Relaxed structures: GaAs0.5Sb0.5/AlAs0.5Sb0.5 on GaAs0.5Sb0.5(001)

Each layer is strained to the substrate's lattice, and an alloy is one quasirandom cell.

A superlattice of the two layers (Al24As28Ga24Sb20), relaxed in r2SCAN:
96
Lattice="8.3156 0 0 0 8.3156 0 0 0 35.4265" pbc="T T T"
Ga 8.243 4.125 0.638
Ga 8.284 0.034 0.73
Ga 4.249 4.073 0.724
Ga 4.181 0.067 0.815
As 2.048 0.036 2.148
As 6.273 4.126 2.141
As 6.262 0.027 2.179
Sb 2.059 4.136 2.184
Ga 6.306 6.233 3.507
Ga 6.265 2.076 3.595
Ga 1.988 6.358 3.601
Ga 2.056 1.972 3.687
As 4.19 2.037 5.017
As 8.288 2.049 5.048
As 8.276 6.272 5.011
Sb 4.178 6.262 5.063
Ga 8.31 4.165 6.37
Ga 8.221 0.001 6.472
Ga 4.157 4.028 6.469
Ga 4.267 0.114 6.572
Sb 2.055 0.034 8.022
As 6.276 0.044 8.003
Sb 2.044 4.118 8.012
Sb 6.266 4.13 8.01
Ga 6.238 6.357 9.437
Ga 6.339 1.974 9.551
Ga 2.084 6.232 9.551
Ga 1.96 2.078 9.665
Sb 4.185 2.048 11.095
As 8.271 2.038 11.095
Sb 4.198 6.272 11.09
Sb 8.281 6.262 11.08
Ga 8.199 4.046 12.527
Ga 0.002 0.096 12.631
Ga 4.289 4.159 12.635
Ga 4.148 0.004 12.737
Sb 2.051 4.137 14.035
As 2.042 0.038 14.097
As 6.268 0.026 14.051
As 6.28 4.126 14.087
Ga 6.344 6.262 15.419
Ga 6.238 2.045 15.507
Ga 1.952 6.321 15.504
Ga 2.084 2.014 15.597
As 8.286 2.05 16.936
Sb 4.178 6.26 16.923
As 4.192 2.04 16.966
As 8.276 6.269 16.968
Al 8.231 4.132 18.285
Al 8.288 0.03 18.38
Al 4.262 4.059 18.386
Al 4.179 0.084 18.48
As 2.043 0.041 19.803
As 6.268 0.03 19.834
Sb 2.055 4.135 19.845
As 6.28 4.124 19.814
Al 6.317 6.238 21.167
Al 6.269 2.072 21.261
Al 1.981 6.369 21.27
Al 2.056 1.964 21.363
As 4.196 2.029 22.682
As 8.285 2.045 22.72
Sb 4.184 6.265 22.74
As 8.272 6.279 22.69
Al 8.307 4.164 24.04
Al 4.16 4.015 24.148
Al 8.215 0.004 24.153
Al 4.278 0.123 24.263
Sb 2.052 0.038 25.717
As 6.284 0.052 25.703
Sb 2.039 4.111 25.71
Sb 6.271 4.129 25.717
Al 6.243 6.369 27.15
Al 6.348 1.968 27.272
Al 2.085 6.23 27.272
Al 1.947 2.075 27.395
Sb 4.188 2.046 28.827
As 8.264 2.033 28.84
Sb 4.205 6.277 28.831
Sb 8.278 6.264 28.829
Al 8.191 4.038 30.283
Al 8.313 0.103 30.393
Al 4.302 4.158 30.395
Al 4.152 0.007 30.503
As 6.27 0.032 31.823
Sb 2.051 4.132 31.803
As 2.039 0.044 31.852
As 6.285 4.12 31.863
Al 6.36 6.261 33.18
Al 6.235 2.047 33.285
Al 1.94 6.334 33.272
Al 2.088 2 33.376
As 4.191 2.039 34.732
As 8.288 2.048 34.692
Sb 4.18 6.259 34.686
As 8.276 6.269 34.734
